Relaxed crystal structures

Ba7S3F8 (R-3m), relaxed in r2SCAN+rVV10:
{"group": "R-3m", "cell": {"a": 4.406, "c": 76.447}, "sites": [["Ba", "3a", 0, 0, 0], ["Ba", "6c", 0, 0, 0.287], ["Ba", "6c", 0, 0, 0.0955], ["Ba", "6c", 0, 0, 0.1912], ["S", "6c", 0, 0, 0.4042], ["S", "3b", 0, 0, 0.5], ["F", "6c", 0, 0, 0.3219], ["F", "6c", 0, 0, 0.0347], ["F", "6c", 0, 0, 0.226], ["F", "6c", 0, 0, 0.1303]]}

Ba9H2F16 (I4/mmm), relaxed in r2SCAN+rVV10:
{"group": "I4/mmm", "cell": {"a": 4.368, "c": 55.622}, "sites": [["Ba", "2a", 0, 0, 0], ["Ba", "4e", 0, 0, 0.4447], ["Ba", "4e", 0, 0, 0.1106], ["Ba", "4e", 0, 0, 0.3341], ["Ba", "4e", 0, 0, 0.221], ["F", "8g", 0, 0.5, 0.0276], ["F", "8g", 0, 0.5, 0.0829], ["F", "8g", 0, 0.5, 0.1382], ["F", "8g", 0, 0.5, 0.1935], ["H", "4d", 0, 0.5, 0.25]]}

Ba4Hf3O9F2 (P4/nmm), relaxed in r2SCAN+rVV10:
{"group": "P4/nmm", "origin": 2, "cell": {"a": 4.158, "c": 31.328}, "sites": [["Ba", "2c", 0.25, 0.25, 0.0497], ["Ba", "2c", 0.25, 0.25, 0.1922], ["Ba", "2c", 0.25, 0.25, 0.3258], ["Ba", "2c", 0.25, 0.25, 0.4556], ["Hf", "2c", 0.25, 0.25, 0.8717], ["Hf", "2c", 0.25, 0.25, 0.7397], ["Hf", "2c", 0.25, 0.25, 0.6062], ["O", "2c", 0.25, 0.25, 0.8065], ["O", "2c", 0.25, 0.25, 0.6735], ["O", "2c", 0.25, 0.25, 0.5399], ["O", "4f", 0.75, 0.25, 0.1267], ["O", "4f", 0.75, 0.25, 0.26], ["O", "4f", 0.75, 0.25, 0.393], ["F", "2c", 0.25, 0.25, 0.9378], ["F", "2a", 0.75, 0.25, 0]]}

RbBa3Hf3O8F3 (P4/nmm), relaxed in r2SCAN+rVV10:
{"group": "P4/nmm", "origin": 2, "cell": {"a": 4.154, "c": 31.656}, "sites": [["Ba", "2c", 0.25, 0.25, 0.0492], ["Ba", "2c", 0.25, 0.25, 0.1904], ["Ba", "2c", 0.25, 0.25, 0.324], ["Rb", "2c", 0.25, 0.25, 0.4549], ["Hf", "2c", 0.25, 0.25, 0.8731], ["Hf", "2c", 0.25, 0.25, 0.7427], ["Hf", "2c", 0.25, 0.25, 0.6124], ["O", "2c", 0.25, 0.25, 0.8085], ["O", "2c", 0.25, 0.25, 0.6767], ["F", "2c", 0.25, 0.25, 0.5445], ["O", "4f", 0.75, 0.25, 0.1253], ["O", "4f", 0.75, 0.25, 0.2573], ["O", "4f", 0.75, 0.25, 0.3883], ["F", "2c", 0.25, 0.25, 0.9385], ["F", "2a", 0.75, 0.25, 0]]}

KBa3Hf3O8F3 (P4/nmm), no spin, relaxed in r2SCAN+rVV10:
{"group": "P4/nmm", "origin": 2, "cell": {"a": 4.149, "c": 31.245}, "sites": [["Ba", "2c", 0.25, 0.25, 0.05], ["Ba", "2c", 0.25, 0.25, 0.1932], ["Ba", "2c", 0.25, 0.25, 0.3284], ["K", "2c", 0.25, 0.25, 0.4555], ["Hf", "2c", 0.25, 0.25, 0.8712], ["Hf", "2c", 0.25, 0.25, 0.739], ["Hf", "2c", 0.25, 0.25, 0.6068], ["O", "2c", 0.25, 0.25, 0.8057], ["O", "2c", 0.25, 0.25, 0.6722], ["F", "2c", 0.25, 0.25, 0.5386], ["O", "4f", 0.75, 0.25, 0.1272], ["O", "4f", 0.75, 0.25, 0.2609], ["O", "4f", 0.75, 0.25, 0.3938], ["F", "2c", 0.25, 0.25, 0.9375], ["F", "2a", 0.75, 0.25, 0]]}

NaBa3Hf3O8F3 (P4/nmm), no spin, relaxed in r2SCAN+rVV10:
{"group": "P4/nmm", "origin": 2, "cell": {"a": 4.147, "c": 30.38}, "sites": [["Ba", "2c", 0.25, 0.25, 0.0515], ["Ba", "2c", 0.25, 0.25, 0.1988], ["Ba", "2c", 0.25, 0.25, 0.3374], ["Na", "2c", 0.25, 0.25, 0.4555], ["Hf", "2c", 0.25, 0.25, 0.8674], ["Hf", "2c", 0.25, 0.25, 0.7313], ["Hf", "2c", 0.25, 0.25, 0.5947], ["O", "2c", 0.25, 0.25, 0.8], ["O", "2c", 0.25, 0.25, 0.6626], ["F", "2c", 0.25, 0.25, 0.5266], ["O", "4f", 0.75, 0.25, 0.1309], ["O", "4f", 0.75, 0.25, 0.2686], ["O", "4f", 0.75, 0.25, 0.4057], ["F", "2c", 0.25, 0.25, 0.9356], ["F", "2a", 0.75, 0.25, 0]]}

K2Ba2MgHf2O5F6 (P4/nmm), relaxed in r2SCAN+rVV10:
{"group": "P4/nmm", "origin": 2, "cell": {"a": 4.112, "c": 30.836}, "sites": [["Ba", "2c", 0.25, 0.25, 0.0513], ["Ba", "2c", 0.25, 0.25, 0.1984], ["K", "2c", 0.25, 0.25, 0.3322], ["K", "2c", 0.25, 0.25, 0.4561], ["Hf", "2c", 0.25, 0.25, 0.8683], ["Hf", "2c", 0.25, 0.25, 0.7352], ["Mg", "2c", 0.25, 0.25, 0.602], ["O", "2c", 0.25, 0.25, 0.8015], ["F", "2c", 0.25, 0.25, 0.6655], ["F", "2c", 0.25, 0.25, 0.5394], ["O", "4f", 0.75, 0.25, 0.1301], ["O", "4f", 0.75, 0.25, 0.2658], ["F", "4f", 0.75, 0.25, 0.3966], ["F", "2c", 0.25, 0.25, 0.9356], ["F", "2a", 0.75, 0.25, 0]]}

RbBa3Hf3O8ClF2 (P4/nmm), relaxed in r2SCAN:
{"group": "P4/nmm", "origin": 2, "cell": {"a": 4.187, "c": 32.93}, "sites": [["Ba", "2c", 0.25, 0.25, 0.0474], ["Ba", "2c", 0.25, 0.25, 0.1838], ["Ba", "2c", 0.25, 0.25, 0.3126], ["Rb", "2c", 0.25, 0.25, 0.4398], ["Hf", "2c", 0.25, 0.25, 0.8772], ["Hf", "2c", 0.25, 0.25, 0.752], ["Hf", "2c", 0.25, 0.25, 0.6274], ["O", "2c", 0.25, 0.25, 0.8152], ["O", "2c", 0.25, 0.25, 0.6885], ["Cl", "2c", 0.25, 0.25, 0.5447], ["O", "4f", 0.75, 0.25, 0.1213], ["O", "4f", 0.75, 0.25, 0.2479], ["O", "4f", 0.75, 0.25, 0.373], ["F", "2c", 0.25, 0.25, 0.9401], ["F", "2a", 0.75, 0.25, 0]]}

KBa3Zr3O8F3 (P4/nmm), no spin, relaxed in r2SCAN+rVV10:
{"group": "P4/nmm", "origin": 2, "cell": {"a": 4.178, "c": 31.376}, "sites": [["Ba", "2c", 0.25, 0.25, 0.0493], ["Ba", "2c", 0.25, 0.25, 0.1927], ["Ba", "2c", 0.25, 0.25, 0.3283], ["K", "2c", 0.25, 0.25, 0.4554], ["Zr", "2c", 0.25, 0.25, 0.8719], ["Zr", "2c", 0.25, 0.25, 0.7393], ["Zr", "2c", 0.25, 0.25, 0.6067], ["O", "2c", 0.25, 0.25, 0.8062], ["O", "2c", 0.25, 0.25, 0.6722], ["F", "2c", 0.25, 0.25, 0.5379], ["O", "4f", 0.75, 0.25, 0.1267], ["O", "4f", 0.75, 0.25, 0.2607], ["O", "4f", 0.75, 0.25, 0.3936], ["F", "2c", 0.25, 0.25, 0.9387], ["F", "2a", 0.75, 0.25, 0]]}

K2Ba3Hf2O5ClF5 (P4/nmm), relaxed in r2SCAN:
{"group": "P4/nmm", "origin": 2, "cell": {"a": 4.188, "c": 35.8}, "sites": [["Ba", "2c", 0.25, 0.25, 0.9548], ["Ba", "2c", 0.25, 0.25, 0.1342], ["Ba", "2c", 0.25, 0.25, 0.2603], ["K", "2c", 0.25, 0.25, 0.3711], ["K", "2c", 0.25, 0.25, 0.5469], ["Hf", "2c", 0.25, 0.25, 0.7964], ["Hf", "2c", 0.25, 0.25, 0.6821], ["O", "2c", 0.25, 0.25, 0.7392], ["O", "4f", 0.75, 0.25, 0.2022], ["O", "4f", 0.75, 0.25, 0.3181], ["F", "2a", 0.75, 0.25, 0], ["F", "4f", 0.75, 0.25, 0.0899], ["F", "2c", 0.25, 0.25, 0.8542], ["F", "2c", 0.25, 0.25, 0.6227], ["Cl", "2c", 0.25, 0.25, 0.4576]]}

RbKBa3Hf2O5ClF5 (P4/nmm), relaxed in r2SCAN+rVV10:
{"group": "P4/nmm", "origin": 2, "cell": {"a": 4.196, "c": 35.803}, "sites": [["Ba", "2c", 0.25, 0.25, 0.9553], ["Ba", "2c", 0.25, 0.25, 0.1326], ["Ba", "2c", 0.25, 0.25, 0.2571], ["K", "2c", 0.25, 0.25, 0.3677], ["Rb", "2c", 0.25, 0.25, 0.549], ["Hf", "2c", 0.25, 0.25, 0.7995], ["Hf", "2c", 0.25, 0.25, 0.6856], ["O", "2c", 0.25, 0.25, 0.7425], ["O", "4f", 0.75, 0.25, 0.1993], ["O", "4f", 0.75, 0.25, 0.3146], ["F", "2a", 0.75, 0.25, 0], ["F", "4f", 0.75, 0.25, 0.0889], ["F", "2c", 0.25, 0.25, 0.857], ["F", "2c", 0.25, 0.25, 0.6266], ["Cl", "2c", 0.25, 0.25, 0.4561]]}

K2Ba3Hf2O5ClF5 (P4/nmm), relaxed in r2SCAN+rVV10:
{"group": "P4/nmm", "origin": 2, "cell": {"a": 4.175, "c": 35.521}, "sites": [["Ba", "2c", 0.25, 0.25, 0.9547], ["Ba", "2c", 0.25, 0.25, 0.1345], ["Ba", "2c", 0.25, 0.25, 0.2604], ["K", "2c", 0.25, 0.25, 0.3717], ["K", "2c", 0.25, 0.25, 0.5466], ["Hf", "2c", 0.25, 0.25, 0.7967], ["Hf", "2c", 0.25, 0.25, 0.6816], ["O", "2c", 0.25, 0.25, 0.7391], ["O", "4f", 0.75, 0.25, 0.202], ["O", "4f", 0.75, 0.25, 0.3186], ["F", "2a", 0.75, 0.25, 0], ["F", "4f", 0.75, 0.25, 0.0901], ["F", "2c", 0.25, 0.25, 0.8547], ["F", "2c", 0.25, 0.25, 0.6218], ["Cl", "2c", 0.25, 0.25, 0.458]]}

K2Ba3Hf2O5ClF5 (P4mm), relaxed in r2SCAN+rVV10:
{"group": "P4mm", "cell": {"a": 4.175, "c": 35.483}, "sites": [["F", "2c", 0.5, 0, 0], ["Ba", "1b", 0.5, 0.5, 0.0453], ["F", "2c", 0.5, 0, 0.0902], ["Ba", "1a", 0, 0, 0.1345], ["F", "1b", 0.5, 0.5, 0.1456], ["O", "2c", 0.5, 0, 0.2025], ["Hf", "1b", 0.5, 0.5, 0.2038], ["Ba", "1a", 0, 0, 0.2603], ["O", "1b", 0.5, 0.5, 0.2613], ["Hf", "1b", 0.5, 0.5, 0.3199], ["O", "2c", 0.5, 0, 0.3199], ["Ba", "1a", 0, 0, 0.379], ["O", "1b", 0.5, 0.5, 0.3786], ["Hf", "1b", 0.5, 0.5, 0.436], ["O", "2c", 0.5, 0, 0.4364], ["K", "1a", 0, 0, 0.4896], ["F", "1b", 0.5, 0.5, 0.496], ["K", "1b", 0.5, 0.5, 0.5711], ["Cl", "1a", 0, 0, 0.5758], ["Cl", "1b", 0.5, 0.5, 0.6602], ["K", "1a", 0, 0, 0.664], ["F", "1a", 0, 0, 0.7392], ["K", "1b", 0.5, 0.5, 0.747], ["Hf", "1a", 0, 0, 0.798], ["O", "2c", 0.5, 0, 0.7993], ["F", "1a", 0, 0, 0.8551], ["Ba", "1b", 0.5, 0.5, 0.8653], ["F", "2c", 0.5, 0, 0.9098], ["Ba", "1a", 0, 0, 0.9546]]}
